Relaxed structures: P42/mnm ZnF2(110) on Pmc21 AlGaN2(010) [wurtzite (10-10)]

3 cells of ZnF2(110) on 4 of AlGaN2(010), with [001] along [100]; the film is strained by +2.4% and +0.3% in the plane and −0.3% along its normal. The learned potential PET-MAD placed the film on the substrate, for up to three pairs of terminations. DFT then relaxed up to 6 Å on each side of the interface, with the rest of the substrate held and the rest of the film rigid, and the same atoms of each slab alone.

The interface (32 Al, 72 F, 32 Ga, 64 N and 36 Zn atoms), relaxed in r2SCAN+rVV10:
236
Lattice="3.1415 0 0 0 20.351 0 0 0 53.76" pbc="T T F"
N 0 1.965 6.798
N 0 7.053 6.798
N 0 12.14 6.798
N 0 17.228 6.798
Ga 3.141 0.17 7.011
Ga 3.141 5.258 7.011
Ga 3.141 10.345 7.011
Ga 3.141 15.433 7.011
Al 1.572 2.531 7.56
Al 1.572 7.619 7.56
Al 1.572 12.707 7.56
Al 1.572 17.794 7.56
N 1.571 4.422 7.667
N 1.571 9.51 7.667
N 1.571 14.598 7.667
N 1.571 19.685 7.667
N 1.57 1.895 9.402
N 1.57 6.983 9.402
N 1.57 12.07 9.402
N 1.57 17.158 9.402
Al 1.571 0.012 9.486
Al 1.571 5.1 9.486
Al 1.571 10.187 9.486
Al 1.571 15.275 9.486
Ga 3.141 2.53 10.33
N 3.141 4.499 10.311
Ga 3.141 7.618 10.33
N 3.141 9.587 10.311
Ga 3.141 12.706 10.33
N 3.141 14.674 10.311
Ga 3.141 17.794 10.33
N 3.141 19.762 10.311
Ga 0 0.002 12.169
N 0 1.963 12.198
Ga 0 5.09 12.169
N 0 7.051 12.198
Ga 0 10.178 12.169
N 0 12.139 12.198
Ga 0 15.265 12.169
N 0 17.227 12.198
Al 1.571 2.544 13.07
N 1.571 4.433 13.108
Al 1.571 7.632 13.07
N 1.571 9.52 13.108
Al 1.571 12.719 13.07
N 1.571 14.608 13.108
Al 1.571 17.807 13.07
N 1.571 19.696 13.108
N 1.571 1.889 14.835
N 1.571 6.976 14.835
N 1.571 12.064 14.835
N 1.571 17.152 14.835
Al 1.571 0 14.873
Al 1.571 5.088 14.873
Al 1.571 10.176 14.873
Al 1.571 15.263 14.873
N 0 4.507 15.745
N 0 9.595 15.745
N 0 14.683 15.745
N 0 19.77 15.745
Ga 0 2.546 15.774
Ga 0 7.634 15.774
Ga 0 12.721 15.774
Ga 0 17.809 15.774
Ga 0 0.002 17.604
N 0 1.963 17.633
Ga 0 5.09 17.604
N 0 7.051 17.633
Ga 0 10.178 17.604
N 0 12.139 17.633
Ga 0 15.265 17.604
N 0 17.227 17.633
Al 1.571 2.544 18.506
N 1.571 4.433 18.543
Al 1.571 7.632 18.506
N 1.571 9.52 18.543
Al 1.571 12.719 18.506
N 1.571 14.608 18.543
Al 1.571 17.807 18.506
N 1.571 19.696 18.543
Al 1.571 0 20.308
N 1.571 1.889 20.271
Al 1.571 5.088 20.308
N 1.571 6.976 20.271
Al 1.571 10.176 20.308
N 1.571 12.064 20.271
Al 1.571 15.263 20.308
N 1.571 17.152 20.271
Ga 0 2.546 21.209
N 0 4.507 21.18
Ga 0 7.634 21.209
N 0 9.595 21.18
Ga 0 12.721 21.209
N 0 14.683 21.18
Ga 0 17.809 21.209
N 0 19.77 21.18
Ga 0 5.076 23.034
Ga 0 15.266 23.025
N 0 17.248 23.044
N 0 1.951 23.061
N 0 7.039 23.067
Ga 0 10.183 23.071
N 0 12.119 23.061
Ga 0 20.328 23.069
Al 1.571 2.511 23.905
Al 1.571 7.647 23.908
Al 1.571 12.734 23.915
N 1.571 14.611 23.881
Al 1.571 17.82 23.897
N 1.571 4.414 23.977
N 1.571 9.518 24.049
N 1.571 19.72 24.044
N 1.571 17.156 25.635
N 1.571 1.868 25.71
Al 1.571 5.11 25.733
N 1.571 6.985 25.688
N 1.571 12.033 25.701
Al 1.57 15.245 25.704
Al 1.571 10.191 25.869
Al 1.571 20.287 25.905
Ga 0 2.659 26.432
Ga 0 12.886 26.433
N 3.141 14.688 26.392
Ga 0 7.694 26.499
Ga 0 17.787 26.47
N 0 4.562 26.598
N 0 9.566 26.775
N 0 19.69 26.777
F 0 16.825 28.108
F 0 2.276 28.263
F 0 7.087 28.3
F 0.001 12.355 28.292
Zn 0 5.16 28.509
Zn 0 9.67 28.749
Zn 0 19.608 28.856
F 1.571 18.381 29.231
F 1.571 0.483 29.328
F 1.571 4.369 29.317
F 1.569 14.492 29.327
F 1.571 10.73 29.42
Zn 1.571 16.393 29.391
Zn 1.571 2.352 29.646
Zn 1.572 12.669 29.601
F 0 8.883 30.457
F 0 16.34 30.634
F 0 2.648 30.702
F 0 5.792 31.147
F 0 12.623 31.067
F 0 19.482 31.185
Zn 1.571 5.864 32.412
Zn 0 9.161 32.42
F 1.571 10.615 32.442
Zn 1.571 19.437 32.442
F 1.571 1.167 32.459
F 1.571 14.623 32.477
Zn 0 2.51 32.643
F 1.571 3.803 32.587
F 1.571 7.916 32.588
Zn 1.571 12.6 32.596
Zn 0 16.056 32.565
F 1.571 17.355 32.616
F 0 5.846 33.811
F 0 12.63 33.811
F 0 19.413 33.811
F 0 2.452 34.524
F 0 9.236 34.524
F 0 16.019 34.524
F 1.57 0.391 35.818
Zn 1.571 2.453 35.818
F 1.572 4.515 35.815
Zn 0 5.845 35.818
F 1.57 7.174 35.818
Zn 1.571 9.237 35.818
F 1.572 11.299 35.815
Zn 0 12.629 35.818
F 1.57 13.958 35.818
Zn 1.571 16.02 35.818
F 1.572 18.083 35.815
Zn 0 19.412 35.818
F 0 2.454 37.111
F 0 9.238 37.111
F 0 16.021 37.111
F 0 5.844 37.825
F 0 12.627 37.825
F 0 19.411 37.825
F 1.572 1.124 39.116
Zn 0 2.453 39.118
F 1.57 3.783 39.119
Zn 1.571 5.845 39.118
F 1.572 7.907 39.116
Zn 0 9.237 39.118
F 1.57 10.566 39.119
Zn 1.571 12.629 39.118
F 1.572 14.691 39.116
Zn 0 16.02 39.118
F 1.57 17.35 39.119
Zn 1.571 19.412 39.118
F 0 5.846 40.412
F 0 12.63 40.412
F 0 19.413 40.412
F 0 2.452 41.126
F 0 9.236 41.126
F 0 16.019 41.126
F 1.571 0.4 42.41
Zn 1.572 2.451 42.38
F 1.571 4.504 42.41
F 1.571 7.184 42.41
Zn 1.572 9.235 42.38
F 1.571 11.288 42.41
F 1.571 13.967 42.41
Zn 1.572 16.018 42.38
F 1.571 18.071 42.41
Zn 0 5.844 42.451
Zn 0 12.627 42.451
Zn 0 19.411 42.451
F 0.001 2.451 43.684
F 0.001 9.235 43.684
F 0.001 16.018 43.684
F 0.001 5.849 44.442
F 0.001 12.633 44.442
F 0.001 19.416 44.442
Zn 0.003 2.456 45.652
Zn 0.003 9.24 45.652
Zn 0.003 16.023 45.652
F 1.572 3.7 45.844
F 1.572 10.484 45.844
F 1.572 17.267 45.844
F 1.574 1.212 45.852
Zn 1.574 5.846 45.861
F 1.574 7.996 45.852
Zn 1.574 12.63 45.861
F 1.574 14.78 45.852
Zn 1.574 19.413 45.861
F 0.003 5.846 46.988
F 0.003 12.63 46.988
F 0.003 19.414 46.988

The strained slab of P42/mnm ZnF2(110) alone (72 F and 36 Zn atoms), relaxed in r2SCAN+rVV10:
108
Lattice="3.1415 0 0 0 20.351 0 0 0 33.6" pbc="T T F"
F 0.002 2.446 7.289
F 0.002 9.229 7.288
F 0.003 16.013 7.289
F 1.573 0.303 8.43
Zn 1.572 2.448 8.411
F 1.572 4.593 8.425
F 1.572 7.086 8.43
Zn 1.572 9.231 8.41
F 1.574 11.376 8.426
F 1.574 13.87 8.431
Zn 1.574 16.015 8.411
F 1.573 18.16 8.425
Zn 0.002 5.839 8.63
Zn 0.003 12.623 8.63
Zn 0.002 19.406 8.63
F 0.001 2.449 9.83
F 0.001 9.232 9.829
F 0.002 16.014 9.83
F 0.001 5.836 10.588
F 0.001 12.62 10.587
F 0.001 19.402 10.587
Zn 0.001 2.445 11.82
Zn 0 9.228 11.819
Zn 0.001 16.012 11.819
F 1.571 1.102 11.858
F 1.571 3.787 11.861
Zn 1.571 5.836 11.892
F 1.571 7.885 11.858
F 1.571 10.57 11.861
Zn 1.572 12.619 11.891
F 1.572 14.669 11.855
F 1.571 17.354 11.858
Zn 1.571 19.404 11.892
F 0.001 5.837 13.143
F 0.001 12.62 13.143
F 0.001 19.404 13.143
F 0.001 2.443 13.857
F 0.001 9.226 13.857
F 0.001 16.01 13.857
F 1.572 4.506 15.148
F 1.572 11.29 15.148
F 1.572 18.074 15.148
F 1.571 0.382 15.151
Zn 1.571 2.444 15.15
Zn 0.001 5.836 15.15
F 1.571 7.165 15.151
Zn 1.571 9.228 15.15
Zn 0.001 12.619 15.15
F 1.571 13.949 15.151
Zn 1.571 16.011 15.15
Zn 0.001 19.403 15.15
F 0.001 2.445 16.444
F 0.001 9.229 16.444
F 0.001 16.012 16.444
F 0.001 5.835 17.158
F 0.001 12.618 17.158
F 0.001 19.402 17.158
F 1.572 1.115 18.448
F 1.572 7.898 18.448
F 1.572 14.682 18.448
Zn 0.001 2.444 18.451
F 1.571 3.773 18.452
Zn 1.571 5.836 18.451
Zn 0.001 9.227 18.451
F 1.571 10.557 18.452
Zn 1.571 12.619 18.451
Zn 0.001 16.011 18.451
F 1.571 17.341 18.452
Zn 1.571 19.403 18.451
F 0.001 5.837 19.745
F 0.001 12.62 19.745
F 0.001 19.404 19.745
F 0.001 2.443 20.458
F 0.001 9.226 20.458
F 0.001 16.01 20.458
F 1.571 0.391 21.742
Zn 1.572 2.442 21.713
F 1.572 4.495 21.743
F 1.571 7.175 21.742
Zn 1.572 9.226 21.713
F 1.572 11.278 21.743
F 1.571 13.958 21.742
Zn 1.572 16.009 21.713
F 1.572 18.062 21.743
Zn 0 5.835 21.784
Zn 0 12.618 21.784
Zn 0 19.402 21.784
F 0.001 2.442 23.017
F 0.001 9.226 23.017
F 0.001 16.009 23.017
F 0.001 5.84 23.774
F 0.001 12.623 23.774
F 0.001 19.407 23.774
Zn 0.004 2.447 24.985
Zn 0.004 9.231 24.985
Zn 0.004 16.014 24.985
F 1.575 1.203 25.184
F 1.573 3.691 25.177
Zn 1.575 5.837 25.194
F 1.575 7.987 25.184
F 1.573 10.475 25.177
Zn 1.575 12.621 25.194
F 1.575 14.771 25.184
F 1.573 17.258 25.177
Zn 1.575 19.404 25.194
F 0.004 5.837 26.32
F 0.004 12.621 26.32
F 0.004 19.405 26.32
